Relaxed structures from a DFT study of the asymmetric 35.4° grain boundary (1 -4 1)/(-11 -4 5) (Σ27) in L12 Al3Li

They can include metastable forms and reference structures, such as a clean host or a free molecule. Learned potentials proposed many of the starting structures, and made any amorphous part.

A form of the boundary (285 Al and 95 Li atoms), relaxed in r2SCAN:
380
Lattice="13.2696 0 0.0026 -6.0317 15.3541 -0.0074 -0.0369 -4.6597 30.7434" pbc="T T T"
Al 6.635 0 0
Al 7.838 2.555 0.01
Al 9.046 5.128 0.011
Al -3.016 7.677 0
Li -0.61 1.86 0.476
Al 0.597 4.414 0.454
Li 1.798 6.969 0.458
Al 3.014 9.525 0.492
Li 4.221 12.087 0.497
Al 5.422 14.654 0.489
Al 4.218 1.136 0.905
Al 5.422 3.702 0.921
Al 6.631 6.257 0.933
Al 7.835 8.814 0.946
Al -4.222 11.365 0.933
Al -3.016 13.926 0.925
Li 9.041 0.433 1.442
Al 10.252 2.99 1.427
Li -1.816 5.548 1.433
Al -0.593 8.109 1.429
Li 0.607 10.656 1.427
Al 1.806 13.206 1.443
Al 3.006 4.851 1.848
Al 0.598 -0.277 1.869
Al 1.793 2.287 1.853
Al 4.202 7.393 1.878
Al 5.411 9.953 1.909
Al 6.623 12.518 1.898
Al 6.635 1.542 2.323
Li 7.851 4.126 2.316
Li -3.011 9.216 2.324
Al -1.788 11.792 2.305
Li -0.605 14.346 2.336
Al 9.031 6.665 2.371
Al 11.44 0.856 2.846
Al 0.589 5.986 2.834
Al 1.822 8.53 2.849
Al -0.625 3.42 2.853
Al 3.014 11.092 2.861
Al 4.205 13.666 2.857
Li 4.203 2.698 3.223
Li -4.256 12.958 3.227
Al 3.004 0.161 3.286
Al 5.4 5.268 3.27
Li 6.621 7.828 3.287
Al 7.812 10.366 3.302
Al 7.805 -0.56 3.787
Al 9.024 1.995 3.822
Al 10.202 4.539 3.795
Al -1.838 7.106 3.791
Al -0.611 9.669 3.785
Al 0.563 12.184 3.807
Li 0.623 1.271 4.185
Al 1.853 3.867 4.168
Li 3.005 6.429 4.246
Li 5.43 11.558 4.239
Al 4.274 8.946 4.322
Al 6.609 14.103 4.283
Al 6.636 3.146 4.53
Al -3.032 10.82 4.516
Al 5.39 0.59 4.625
Al -1.855 13.35 4.584
Al 7.79 5.677 4.671
Al 9.03 8.267 4.665
Al 11.421 2.394 5.19
Li -0.649 5.038 5.165
Al 0.582 7.536 5.246
Li 1.793 10.032 5.2
Al 2.984 12.696 5.208
Li 10.175 -0.059 5.261
Al 4.211 4.264 5.552
Al 5.441 6.83 5.614
Al 7.831 11.984 5.588
Al -4.213 14.499 5.598
Al 3.1 1.732 5.693
Al 6.771 9.381 5.813
Li 0.409 13.823 6.049
Al 10.113 6.143 6.119
Li -1.87 8.627 6.131
Al 7.641 0.956 6.188
Al 0.61 2.903 6.307
Al -0.924 11.299 6.339
Li 8.876 3.524 6.471
Al 4.28 10.599 6.494
Al -0.403 0.32 6.631
Al 1.763 5.416 6.571
Al 3.075 7.854 6.719
Al 5.284 13.328 6.659
Al -3.567 10.644 7.046
Al 6.157 3.168 7.089
Al -2.204 13.721 7.239
Al 1.538 11.71 7.311
Al 5.115 0.654 7.417
Al -1.844 3.88 7.436
Al 8.777 8.22 7.434
Li 7.275 6.004 7.474
Al 0.426 9.058 7.608
Al -0.666 6.475 7.693
Al 2.759 14.154 7.672
Li 4.448 5.5 7.943
Al 6.393 11.347 7.982
Al -4.756 13.118 7.977
Li 2.297 0.63 8.212
Li 10.603 0.941 8.151
Al 2.529 3.426 8.228
Li 5.896 8.527 8.419
Al 2.87 9.802 8.515
Al -0.021 2.261 8.691
Li 9.837 5.776 8.759
Li 0.047 13.456 8.808
Li 7.5 1.121 9.082
Al -2.334 11.801 9.062
Al 7.321 4.014 9.233
Li -2.235 8.94 9.175
Al 4.839 2.61 9.302
Al 1.432 5.812 9.33
Li 8.506 10.325 9.323
Al -0.117 -0.304 9.416
Al 4.83 13.576 9.44
Al 3.574 7.453 9.61
Al 9.774 3.07 9.79
Al 0.115 10.736 9.787
Al 2.408 12.258 9.788
Al -1.11 4.639 9.864
Al 8.324 7.696 10.121
Al 4.892 0.11 10.247
Li 2.423 -1.359 10.349
Al 6.005 6.236 10.312
Al 7.208 12.449 10.449
Li 4.842 10.935 10.528
Al 3.628 4.752 10.581
Li 0.043 8.003 10.658
Al 1.208 3.378 10.767
Al 9.656 0.407 10.884
Al -1.268 1.866 10.954
Al 2.397 9.583 11.03
Al 7.265 -0.97 11.145
Al -2.468 6.633 11.18
Al -1.183 12.874 11.291
Li 8.443 5.147 11.354
Al 6.014 3.666 11.522
Al -3.594 11.417 11.477
Al 7.227 9.844 11.606
Al 1.151 0.739 11.732
Li 3.577 2.166 11.678
Al 4.854 8.408 11.822
Li 12.021 -0.757 11.913
Al 2.355 6.941 11.967
Al 3.63 13.175 12.047
Al 0.024 5.506 12.123
Al 10.805 4.013 12.243
Li 1.187 11.751 12.246
Al 8.426 2.514 12.329
Al -1.187 10.218 12.27
Li -3.633 8.795 12.457
Al 6.028 1.098 12.56
Al 3.599 -0.377 12.694
Al 7.22 7.254 12.672
Al 1.182 -1.857 12.844
Li 4.809 5.81 12.883
Al 6.016 12.012 12.988
Al 2.397 4.344 13.064
Li -0.038 2.884 13.227
Al 3.623 10.568 13.193
Al 10.796 1.382 13.362
Al -1.232 7.658 13.416
Al 1.156 9.083 13.367
Li 8.444 -0.066 13.499
Al 6.031 -1.497 13.638
Al 9.653 6.152 13.643
Al 7.249 4.669 13.82
Li -2.414 12.384 13.787
Al -4.848 10.902 13.94
Al 4.811 3.197 13.978
Al 2.379 1.731 14.132
Li 6.048 9.417 14.126
Al -0.028 0.265 14.261
Al 3.612 7.962 14.276
Al 10.843 -1.204 14.445
Li 1.179 6.494 14.457
Al -1.236 5.033 14.586
Al 2.405 12.694 14.588
Al -0.028 11.23 14.714
Li 9.63 3.529 14.763
Al -2.417 9.774 14.847
Al 7.245 2.063 14.888
Al 8.451 8.288 15.033
Li 4.812 0.594 15.059
Al 2.378 -0.873 15.21
Al 6.033 6.804 15.19
Al 3.603 5.341 15.371
Li -6.047 13.018 15.363
Al 4.829 11.555 15.532
Al 1.174 3.878 15.551
Al -1.244 2.394 15.708
Li 2.395 10.088 15.682
Al 9.624 0.908 15.894
Al -0.038 8.619 15.854
Al 7.235 -0.548 16.028
Li -2.423 7.153 15.979
Al 4.802 -2.012 16.154
Al 8.443 5.649 16.156
Li 6.028 4.188 16.284
Al -3.636 11.886 16.297
Al 3.595 2.72 16.465
Al 7.235 10.417 16.48
Li 1.159 1.265 16.615
Al 4.828 8.951 16.609
Al 12.055 -0.22 16.802
Al 2.396 7.485 16.763
Al -0.042 6.013 16.921
Li 9.621 -1.702 16.955
Al -2.446 4.53 17.099
Al 1.176 12.179 17.104
Li -1.237 10.748 17.243
Al 8.439 3.024 17.326
Al 6.05 1.599 17.375
Al -3.589 9.3 17.379
Al 3.584 0.114 17.548
Li 7.245 7.798 17.515
Al 4.81 6.338 17.678
Al 1.191 -1.33 17.754
Li 2.398 4.872 17.859
Al 6.025 12.539 17.898
Al 3.608 11.059 18.048
Al -0.013 3.428 18.07
Al 1.179 9.584 18.182
Li 10.84 1.887 18.284
Al -1.219 8.168 18.413
Li 6.02 -1.069 18.496
Al 8.394 0.464 18.471
Al -3.598 6.669 18.498
Al 7.183 5.176 18.618
Al 3.577 -2.493 18.694
Al 4.852 3.741 18.775
Li -4.814 11.439 18.829
Al 2.353 2.274 18.92
Al 6.056 9.943 19.009
Al -0.02 0.838 19.136
Li 3.63 8.516 19.064
Al 1.193 7.016 19.219
Al 10.801 -0.735 19.265
Li -1.236 5.535 19.387
Al 8.39 -2.192 19.45
Al 9.675 4.049 19.562
Al -0.058 11.652 19.597
Al 4.81 1.099 19.712
Al 8.475 8.816 19.787
Al -2.449 10.275 19.857
Al 5.999 7.304 19.975
Li 7.164 2.679 20.083
Li 2.365 -0.253 20.213
Al 3.579 5.93 20.161
Al -0.001 -1.767 20.293
Al 1.202 4.446 20.429
Li 4.784 12.041 20.393
Al 2.315 10.572 20.494
Al -1.117 2.986 20.62
Al 8.317 6.043 20.878
Al 4.799 -1.576 20.953
Al 7.092 -0.054 20.955
Al -2.567 7.612 20.952
Al 3.633 3.229 21.131
Al 2.377 -2.894 21.301
Al 7.324 10.986 21.326
Li -1.299 0.357 21.419
Al 5.774 4.87 21.412
Al 2.368 8.072 21.44
Al -0.114 6.668 21.509
Li 9.442 1.742 21.567
Al 9.541 -1.119 21.68
Li -0.293 9.561 21.659
Li 7.16 -2.774 21.934
Li -2.63 4.906 21.982
Al 7.228 8.421 22.051
Al 4.337 0.88 22.227
Li 1.311 2.155 22.322
Al 4.678 7.256 22.513
Li 4.91 10.052 22.53
Li -3.396 9.741 22.591
Al 11.963 -2.436 22.764
Al 0.813 -0.665 22.76
Li 2.759 5.182 22.799
Al 7.873 4.207 23.049
Al 4.448 -3.472 23.069
Al 6.781 1.624 23.133
Al -1.57 2.462 23.308
Li -0.068 4.678 23.267
Al 9.051 6.802 23.306
Al 2.092 10.028 23.325
Al 5.669 -1.028 23.43
Al 9.411 -3.039 23.502
Al 10.774 0.038 23.696
Al 1.05 7.514 23.652
Al 4.132 2.828 24.023
Al 1.923 -2.646 24.082
Al 7.609 10.362 24.11
Al 2.927 0.083 24.248
Al 5.444 5.266 24.171
Li -1.669 7.158 24.271
Al 8.131 -0.617 24.402
Al 6.597 7.779 24.435
Li 9.077 2.055 24.611
Al -2.906 4.539 24.622
Al -0.434 9.726 24.554
Li 6.798 -3.141 24.693
Al 0.436 1.301 24.928
Al 4.107 8.95 25.049
Al 1.765 3.852 25.127
Al 5.388 11.537 25.136
Al -0.624 -1.302 25.154
Al 2.996 6.418 25.19
Al 4.223 -2.014 25.533
Li 5.414 0.65 25.542
Al 6.625 3.146 25.495
Li -2.968 10.741 25.48
Li 7.856 5.644 25.577
Al -4.214 8.288 25.552
Al -1.823 2.415 26.076
Al -0.583 5.005 26.071
Al 1.817 10.092 26.117
Al 9.062 -2.668 26.158
Al 10.239 -0.138 26.226
Al 0.571 7.536 26.212
Al 2.933 1.736 26.419
Al 0.598 -3.421 26.458
Li 1.777 -0.876 26.503
Li 4.202 4.253 26.495
Al 5.354 6.815 26.573
Li 6.584 9.411 26.557
Al 6.644 -1.502 26.934
Al -2.995 6.143 26.947
Al -1.817 8.687 26.92
Al 7.818 1.013 26.956
Al 9.045 3.576 26.95
Al -0.598 11.242 26.955
Al -0.605 0.316 27.439
Li 11.463 -2.276 27.514
Li 0.586 2.854 27.455
Al 1.807 5.414 27.471
Li 3.004 7.984 27.518
Al 4.203 10.521 27.456
Al 3.002 -2.984 27.885
Al 4.193 -0.41 27.88
Al 5.385 2.152 27.893
Al 6.618 4.696 27.908
Al 7.832 7.262 27.889
Al -4.233 9.826 27.896
Li 7.812 -3.664 28.406
Al 8.995 -1.11 28.437
Li 10.218 1.466 28.417
Al -1.824 4.017 28.37
Li -0.644 6.556 28.425
Al 0.572 9.14 28.419
Al 0.584 -1.836 28.844
Al 1.796 0.729 28.832
Al 3.004 3.289 28.863
Al 4.201 5.831 28.893
Al 5.413 8.395 28.888
Al 6.609 10.959 28.873
Al 5.401 -2.524 29.299
Li 6.6 0.026 29.314
Al 7.8 2.573 29.312
Li 9.023 5.134 29.309
Al -3.045 7.692 29.315
Li -1.834 10.249 29.299
Al 10.223 -3.244 29.816
Al 11.429 -0.683 29.808
Al -0.628 1.868 29.796
Al 0.576 4.425 29.808
Al 1.785 6.98 29.821
Al 2.989 9.546 29.837
Li 2.985 -1.405 30.244
Al 4.193 1.157 30.25
Al 1.785 -3.972 30.252
Li 5.409 3.713 30.283
Al 6.61 6.268 30.287
Li 7.817 8.822 30.266
Al -1.839 5.554 30.731
Al -0.631 8.127 30.731

A form of the boundary (285 Al and 95 Li atoms), relaxed in r2SCAN:
380
Lattice="13.2696 0 0.0054 -6.0317 15.3541 -0.01 0.0402 -4.6446 30.7289" pbc="T T T"
Al 6.635 0 0
Al 7.84 2.558 0.008
Al 9.048 5.129 0.007
Al -3.016 7.677 0
Al 0.602 4.412 0.45
Li -0.608 1.858 0.473
Li 1.803 6.97 0.455
Al 3.012 9.521 0.489
Li 4.217 12.086 0.494
Al 5.424 14.652 0.489
Al 4.218 1.136 0.902
Al 5.426 3.702 0.925
Al 6.628 6.257 0.938
Al 7.832 8.815 0.944
Al -4.225 11.365 0.931
Al -3.015 13.925 0.923
Li 9.044 0.429 1.443
Al 10.256 2.986 1.429
Li -1.811 5.542 1.429
Al -0.593 8.107 1.432
Li 0.607 10.654 1.427
Al 1.806 13.202 1.443
Al 0.599 -0.281 1.868
Al 1.797 2.288 1.853
Al 3.011 4.855 1.851
Al 4.204 7.397 1.891
Al 5.407 9.956 1.914
Al 6.617 12.517 1.902
Al 6.637 1.537 2.318
Li 7.857 4.123 2.313
Li -3.017 9.217 2.328
Al -1.789 11.789 2.306
Li -0.603 14.341 2.335
Al 9.038 6.67 2.36
Al 11.446 0.853 2.843
Al -0.614 3.417 2.848
Al 0.602 5.986 2.83
Al 1.818 8.529 2.852
Al 3.013 11.088 2.863
Al 4.208 13.663 2.86
Li 4.207 2.696 3.222
Li -4.253 12.953 3.231
Al 3.013 0.158 3.288
Al 5.402 5.272 3.283
Li 6.619 7.828 3.298
Al 7.813 10.373 3.299
Al 7.808 -0.563 3.784
Al 9.031 1.994 3.814
Al 10.213 4.54 3.792
Al -1.837 7.103 3.779
Al -0.614 9.668 3.79
Al 0.564 12.182 3.804
Li 0.633 1.268 4.183
Al 1.862 3.868 4.168
Li 3.015 6.442 4.278
Al 4.267 8.961 4.338
Li 5.414 11.55 4.262
Al 6.61 14.102 4.282
Al 6.632 3.131 4.511
Al -3.032 10.812 4.519
Al 5.395 0.581 4.629
Al 7.794 5.655 4.647
Al -1.85 13.34 4.593
Al 9.017 8.259 4.672
Al 11.428 2.395 5.182
Li -0.644 5.033 5.154
Al 0.571 7.528 5.246
Li 1.783 10.019 5.209
Al 2.981 12.7 5.206
Li 10.183 -0.057 5.254
Al 4.216 4.244 5.555
Al 5.456 6.825 5.647
Al 7.821 11.987 5.586
Al -4.206 14.494 5.602
Al 3.105 1.723 5.694
Al 6.752 9.421 5.769
Al 10.089 6.129 6.121
Li -1.889 8.613 6.135
Li 0.423 13.793 6.053
Al 7.655 0.942 6.183
Al 0.616 2.905 6.3
Al -0.911 11.282 6.343
Li 8.888 3.521 6.437
Al 4.201 10.589 6.531
Al -0.395 0.321 6.625
Al 1.779 5.424 6.563
Al 5.295 13.331 6.659
Al 3.054 7.913 6.759
Al -3.589 10.633 7.035
Al 6.176 3.138 7.065
Al 1.587 11.661 7.325
Al -2.206 13.704 7.25
Al 5.122 0.633 7.418
Al -1.83 3.879 7.43
Al 7.319 5.934 7.362
Al 8.727 8.203 7.452
Al 0.441 9.03 7.593
Al -0.681 6.471 7.683
Al 2.761 14.146 7.674
Li 4.489 5.525 7.929
Al 6.356 11.314 7.974
Al -4.76 13.092 7.971
Li 10.607 0.941 8.134
Li 2.309 0.627 8.207
Al 2.559 3.427 8.203
Li 5.884 8.43 8.316
Li 2.859 9.806 8.577
Al -0.002 2.262 8.683
Li 9.829 5.776 8.765
Li 0.07 13.432 8.79
Al -2.297 11.752 9.042
Li 7.528 1.145 9.062
Al 7.393 4.045 9.185
Li -2.244 8.891 9.151
Al 4.88 2.635 9.28
Al 1.436 5.8 9.302
Li 8.502 10.316 9.314
Al -0.096 -0.305 9.409
Al 4.852 13.573 9.437
Al 3.556 7.475 9.607
Al 9.81 3.069 9.796
Al 0.181 10.702 9.752
Al 2.448 12.253 9.787
Al -1.089 4.644 9.855
Al 4.937 0.108 10.224
Al 8.362 7.722 10.166
Li 2.468 -1.377 10.317
Al 6.043 6.273 10.271
Al 7.231 12.443 10.437
Li 4.879 10.937 10.542
Al 3.656 4.791 10.553
Li 0.099 7.995 10.609
Al 1.241 3.385 10.748
Al 9.685 0.419 10.874
Al -1.231 1.869 10.952
Al 2.432 9.59 11.037
Al 7.309 -0.982 11.117
Al -2.422 6.644 11.181
Al -1.135 12.859 11.269
Li 8.479 5.16 11.352
Al 6.047 3.715 11.494
Al -3.554 11.404 11.463
Li 3.626 2.184 11.646
Al 7.266 9.857 11.63
Al 1.199 0.739 11.706
Al 4.888 8.422 11.812
Li 12.055 -0.754 11.906
Al 2.39 6.948 11.987
Al 3.667 13.175 12.046
Al 0.059 5.509 12.115
Al 10.843 4.024 12.237
Al 8.464 2.531 12.318
Al -1.135 10.212 12.257
Li 1.224 11.757 12.255
Al 6.073 1.115 12.525
Li -3.587 8.802 12.483
Al 3.642 -0.371 12.665
Al 7.26 7.266 12.68
Al 1.227 -1.857 12.823
Li 4.848 5.828 12.877
Al 2.438 4.357 13.043
Al 6.055 12.019 12.992
Li 0.007 2.891 13.209
Al 3.662 10.568 13.205
Al 10.833 1.39 13.354
Al -1.181 7.664 13.416
Al 1.207 9.089 13.363
Li 8.482 -0.061 13.476
Al 6.073 -1.488 13.617
Al 9.695 6.162 13.64
Al 7.288 4.684 13.814
Li -2.367 12.383 13.769
Al -4.807 10.908 13.941
Al 4.849 3.208 13.955
Al 2.423 1.731 14.098
Li 6.083 9.425 14.145
Al 0.011 0.269 14.24
Al 3.651 7.968 14.29
Al 10.881 -1.196 14.438
Li 1.223 6.502 14.456
Al -1.194 5.039 14.576
Al 2.443 12.703 14.592
Al 0.016 11.234 14.713
Li 9.67 3.54 14.75
Al 7.285 2.072 14.865
Al -2.37 9.777 14.851
Li 4.855 0.604 15.036
Al 8.491 8.293 15.038
Al 2.425 -0.871 15.192
Al 6.072 6.81 15.193
Al 3.645 5.347 15.363
Li -6.005 13.024 15.353
Al 1.218 3.884 15.534
Al 4.866 11.565 15.534
Al -1.2 2.401 15.689
Li 2.435 10.09 15.691
Al 9.66 0.917 15.876
Al 0.006 8.623 15.861
Al 7.274 -0.54 16.014
Li -2.379 7.154 15.976
Al 4.848 -2.008 16.134
Al 8.485 5.655 16.151
Li 6.068 4.193 16.271
Al -3.59 11.89 16.289
Al 3.64 2.726 16.436
Al 7.28 10.425 16.487
Li 1.207 1.269 16.582
Al 4.868 8.963 16.628
Al 12.097 -0.214 16.786
Al 2.442 7.486 16.772
Al 0.003 6.011 16.913
Li 9.658 -1.689 16.957
Al -2.404 4.532 17.087
Al 1.218 12.182 17.109
Al 8.471 3.031 17.311
Li -1.192 10.755 17.251
Al 6.084 1.605 17.364
Al -3.542 9.304 17.373
Al 3.629 0.126 17.522
Li 7.283 7.804 17.517
Al 1.236 -1.325 17.734
Al 4.853 6.337 17.684
Li 2.443 4.866 17.85
Al 6.064 12.551 17.903
Al 0.031 3.429 18.047
Al 3.648 11.065 18.061
Li 10.878 1.892 18.244
Al 1.218 9.579 18.201
Al -1.173 8.164 18.408
Li 6.067 -1.063 18.472
Al 8.426 0.482 18.47
Al -3.553 6.671 18.489
Al 7.231 5.185 18.612
Al 3.624 -2.481 18.681
Al 4.9 3.746 18.74
Li -4.764 11.448 18.82
Al 2.403 2.273 18.914
Al 6.092 9.955 19.021
Al 0.025 0.837 19.097
Li 3.664 8.51 19.08
Al 1.243 6.979 19.233
Al 10.845 -0.709 19.264
Li -1.188 5.535 19.374
Al 8.426 -2.165 19.458
Al 9.713 4.05 19.545
Al -0.018 11.676 19.61
Al 4.859 1.105 19.69
Al 8.522 8.826 19.775
Al -2.395 10.275 19.853
Al 6.05 7.309 19.979
Li 7.191 2.7 20.118
Li 2.412 -0.242 20.184
Al 3.635 5.904 20.173
Al 0.059 -1.749 20.29
Li 4.822 12.072 20.409
Al 1.247 4.422 20.456
Al 2.354 10.586 20.502
Al -1.071 2.972 20.56
Al 4.843 -1.558 20.94
Al 8.379 6.05 20.871
Al -2.519 7.625 20.931
Al 7.11 -0.008 20.975
Al 3.734 3.219 21.119
Al 2.439 -2.878 21.29
Al 7.387 10.999 21.318
Li -1.211 0.379 21.412
Al 5.855 4.894 21.425
Al 2.411 8.059 21.447
Al -0.102 6.649 21.542
Li 9.534 1.804 21.576
Al 9.588 -1.058 21.685
Li -0.238 9.549 21.665
Li 7.221 -2.738 21.937
Li -2.538 4.918 21.962
Al 7.293 8.433 22.044
Li 4.432 0.888 22.149
Li 1.407 2.265 22.411
Al 4.732 7.268 22.523
Li 4.982 10.067 22.519
Li -3.316 9.753 22.593
Al 12.05 -2.397 22.755
Al 0.935 -0.619 22.753
Li 2.801 5.17 22.798
Al 7.972 4.223 23.044
Al 4.529 -3.452 23.053
Al 6.85 1.664 23.134
Al -1.436 2.491 23.275
Al 9.121 6.816 23.297
Al 2.168 10.061 23.308
Al 5.704 -0.967 23.401
Al -0.028 4.761 23.365
Al 9.497 -3.009 23.476
Al 10.88 0.062 23.691
Al 1.115 7.556 23.661
Al 4.237 2.782 23.968
Al 1.996 -2.636 24.067
Al 7.686 10.373 24.101
Al 3.09 0.105 24.195
Al 5.511 5.271 24.163
Li -1.597 7.173 24.29
Al 8.201 -0.588 24.384
Al 6.674 7.789 24.427
Al -0.364 9.752 24.543
Li 9.179 2.081 24.592
Al -2.798 4.565 24.606
Li 6.868 -3.099 24.673
Al 0.539 1.273 24.957
Al 4.186 8.971 25.032
Al -0.53 -1.293 25.141
Al 1.835 3.869 25.08
Al 5.465 11.554 25.115
Al 3.075 6.45 25.172
Al 4.31 -2.006 25.52
Li 5.508 0.675 25.517
Al 6.719 3.166 25.48
Al -4.137 8.3 25.544
Li -2.892 10.751 25.472
Li 7.935 5.661 25.573
Al 9.14 -2.646 26.133
Al -1.727 2.436 26.054
Al -0.504 5.039 26.08
Al 1.895 10.113 26.098
Al 10.323 -0.118 26.208
Al 0.659 7.563 26.216
Al 0.681 -3.407 26.445
Al 3.023 1.733 26.389
Li 4.276 4.252 26.448
Li 1.876 -0.856 26.464
Li 6.658 9.427 26.543
Al 5.428 6.826 26.559
Al 6.726 -1.487 26.923
Al 7.905 1.027 26.936
Al 9.127 3.591 26.947
Al -2.922 6.154 26.935
Al -1.741 8.701 26.912
Al -0.517 11.257 26.942
Al -0.523 0.321 27.428
Li 0.671 2.867 27.428
Al 1.889 5.422 27.444
Al 4.278 10.537 27.438
Li 11.544 -2.258 27.495
Li 3.084 7.998 27.504
Al 3.083 -2.968 27.866
Al 4.278 -0.394 27.863
Al 5.472 2.166 27.874
Al 6.689 4.708 27.896
Al 7.905 7.277 27.878
Al -4.156 9.842 27.883
Li 7.893 -3.647 28.392
Al 9.079 -1.095 28.42
Li 10.308 1.477 28.399
Al -1.747 4.025 28.366
Li -0.566 6.572 28.413
Al 0.653 9.157 28.408
Al 0.673 -1.822 28.825
Al 1.884 0.738 28.813
Al 3.087 3.297 28.835
Al 4.28 5.839 28.875
Al 5.493 8.406 28.874
Al 6.691 10.975 28.858
Al 5.484 -2.508 29.284
Li 6.683 0.04 29.3
Al 7.884 2.587 29.294
Li 9.102 5.152 29.297
Al -2.965 7.709 29.298
Li -1.753 10.266 29.284
Al 10.306 -3.23 29.804
Al 11.516 -0.671 29.795
Al -0.541 1.879 29.783
Al 0.662 4.437 29.789
Al 1.865 6.993 29.802
Al 3.072 9.559 29.824
Al 1.867 -3.958 30.238
Li 3.073 -1.391 30.233
Al 4.278 1.173 30.237
Li 5.488 3.724 30.272
Al 6.689 6.282 30.277
Li 7.899 8.837 30.254
Al -1.758 5.565 30.719
Al -0.55 8.136 30.719
